Relaxed structures: Im-3m Fe(110) on P3121 GaPO4(10-10)

9 cells of Fe(110) on 1 of GaPO4(10-10), with [1-13] along [1-210]; the film is strained by +3.7% and −0.7% in the plane and −1.7% along its normal. The learned potential PET-MAD placed the film on the substrate, for up to three pairs of terminations. DFT then relaxed up to 6 Å on each side of the interface, with the rest of the substrate held and the rest of the film rigid, and the same atoms of each slab alone.

The interface (Fe54Ga15O60P15), relaxed in r2SCAN+rVV10:
144
Lattice="4.8423 0 0 0 11.0317 0 0 0 48" pbc="T T F"
O 4.493 2.232 6.569
O 2.364 1.399 7.704
P 3.863 1.833 7.813
O 4.492 0.606 8.602
Ga 1.389 0.32 8.686
O 3.915 2.981 8.922
O 3.604 8.827 8.886
O 1.82 10.299 10.035
P 2.81 9.055 10.089
O 1.912 7.865 10.515
Ga 3.429 2.827 10.599
O 1.737 2.086 10.762
O 3.676 9.445 11.374
O 3.671 4.29 11.579
O 4.412 1.424 11.793
O 4.296 6.685 11.9
Ga 1.127 7.382 12.041
P 1.09 1.75 12.118
P 3.524 5.516 12.492
Ga 3.424 10.819 12.467
O 2.058 5.906 12.675
O 1.767 0.549 12.764
O 1.188 2.978 13.008
O 1.146 8.8 13.226
O 4.077 5.123 13.874
O 4.194 10.399 14.065
Ga 0.229 3.677 14.398
P 0.236 9.193 14.398
O 4.194 7.987 14.731
O 4.077 2.231 14.922
O 1.139 9.586 15.57
O 1.246 4.31 15.766
O 2.047 1.446 16.094
O 1.823 6.722 16.1
P 3.514 1.839 16.29
Ga 3.517 7.354 16.296
Ga 1.096 0 16.693
P 1.093 5.516 16.699
O 4.245 0.633 16.89
O 4.468 5.908 16.895
O 3.668 3.044 17.223
O 3.561 8.8 17.419
O 1.656 5.123 18.067
O 1.773 10.399 18.258
Ga 2.65 3.677 18.591
P 2.657 9.193 18.591
O 1.773 7.987 18.925
O 1.656 2.231 19.115
O 3.561 9.586 19.764
O 3.668 4.31 19.96
O 4.468 1.446 20.288
O 4.245 6.722 20.293
P 1.093 1.839 20.484
Ga 1.096 7.354 20.49
Ga 3.517 0 20.887
P 3.514 5.516 20.893
O 1.823 0.633 21.083
O 2.047 5.908 21.089
O 1.246 3.044 21.416
O 1.139 8.8 21.613
O 4.077 5.123 22.261
O 4.194 10.399 22.452
Ga 0.229 3.677 22.785
P 0.236 9.193 22.785
O 4.194 7.987 23.118
O 4.077 2.231 23.309
O 1.14 9.583 23.971
O 1.252 4.391 24.097
O 1.702 6.836 24.397
O 2.112 1.409 24.511
P 3.575 1.805 24.699
Ga 3.389 7.516 24.677
P 1.066 5.595 25.008
Ga 1.212 10.977 25.201
O 4.366 0.632 25.262
O 4.362 5.87 25.256
O 3.73 3.007 25.642
O 3.574 8.784 25.879
Ga 3.388 4.558 26.445
O 1.696 5.246 26.351
O 2.102 10.621 26.725
P 2.877 9.345 27.188
O 1.851 8.354 27.695
O 3.889 4.441 28.116
O 4.008 9.688 28.134
O 4.67 6.828 28.2
P 4.243 5.647 29.039
Ga 0.477 8.523 29.104
O 3.018 6.024 29.894
O 0.483 5.07 29.976
Fe 1.621 0.054 31.433
Fe 0.029 3.7 31.449
Fe 3.143 7.489 31.372
Fe 3.754 9.874 31.36
Fe 4.328 1.28 31.477
Fe 2.193 2.456 31.518
Fe 2.685 4.893 31.531
Fe 1.03 8.721 31.486
Fe 0.587 6.333 31.571
Fe 2.965 0.658 33.421
Fe 0.818 1.891 33.437
Fe 4.553 8.043 33.426
Fe 2.428 9.272 33.413
Fe 0.274 10.485 33.418
Fe 3.518 3.115 33.451
Fe 1.353 4.344 33.464
Fe 4.044 5.586 33.452
Fe 1.903 6.829 33.473
Fe 1.625 0.059 35.425
Fe 4.314 1.28 35.425
Fe 2.165 2.504 35.434
Fe 0.015 3.732 35.438
Fe 2.706 4.963 35.438
Fe 0.549 6.194 35.435
Fe 3.239 7.42 35.436
Fe 1.087 8.65 35.419
Fe 3.777 9.864 35.414
Fe 2.974 0.67 37.402
Fe 0.822 1.896 37.402
Fe 3.512 3.121 37.402
Fe 1.36 4.347 37.402
Fe 4.05 5.573 37.402
Fe 1.898 6.799 37.402
Fe 4.588 8.024 37.402
Fe 2.436 9.25 37.402
Fe 0.283 10.476 37.402
Fe 1.629 0.057 39.387
Fe 4.319 1.283 39.387
Fe 2.167 2.509 39.387
Fe 0.015 3.734 39.387
Fe 2.705 4.96 39.387
Fe 0.552 6.186 39.387
Fe 3.243 7.412 39.387
Fe 1.091 8.637 39.387
Fe 3.781 9.863 39.387
Fe 2.974 0.67 41.372
Fe 0.822 1.896 41.372
Fe 3.512 3.121 41.372
Fe 1.36 4.347 41.372
Fe 4.05 5.573 41.372
Fe 1.898 6.799 41.372
Fe 4.588 8.024 41.372
Fe 2.436 9.25 41.372
Fe 0.283 10.476 41.372

The strained slab of Im-3m Fe(110) alone (Fe54), relaxed in r2SCAN+rVV10:
54
Lattice="4.8423 0 0 0 11.0317 0 0 0 23.04" pbc="T T F"
Fe 1.708 0.029 6.599
Fe 4.398 1.255 6.599
Fe 2.246 2.481 6.599
Fe 0.094 3.706 6.599
Fe 2.784 4.932 6.599
Fe 0.632 6.158 6.599
Fe 3.322 7.384 6.599
Fe 1.17 8.609 6.599
Fe 3.86 9.835 6.599
Fe 3.053 0.642 8.545
Fe 0.901 1.868 8.545
Fe 3.591 3.093 8.545
Fe 1.439 4.319 8.545
Fe 4.129 5.545 8.545
Fe 1.977 6.771 8.545
Fe 4.667 7.997 8.545
Fe 2.515 9.222 8.545
Fe 0.363 10.448 8.545
Fe 1.708 0.029 10.537
Fe 4.398 1.255 10.537
Fe 2.246 2.481 10.537
Fe 0.094 3.706 10.537
Fe 2.784 4.932 10.537
Fe 0.632 6.158 10.537
Fe 3.322 7.384 10.537
Fe 1.17 8.609 10.537
Fe 3.86 9.835 10.537
Fe 3.053 0.642 12.513
Fe 0.901 1.868 12.513
Fe 3.591 3.093 12.513
Fe 1.439 4.319 12.513
Fe 4.129 5.545 12.513
Fe 1.977 6.771 12.513
Fe 4.667 7.997 12.513
Fe 2.515 9.222 12.513
Fe 0.363 10.448 12.513
Fe 1.708 0.029 14.498
Fe 4.398 1.255 14.498
Fe 2.246 2.481 14.498
Fe 0.094 3.706 14.498
Fe 2.784 4.932 14.498
Fe 0.632 6.158 14.498
Fe 3.322 7.384 14.498
Fe 1.17 8.609 14.498
Fe 3.86 9.835 14.498
Fe 3.053 0.642 16.483
Fe 0.901 1.868 16.483
Fe 3.591 3.093 16.483
Fe 1.439 4.319 16.483
Fe 4.129 5.545 16.483
Fe 1.977 6.771 16.483
Fe 4.667 7.997 16.483
Fe 2.515 9.222 16.483
Fe 0.363 10.448 16.483
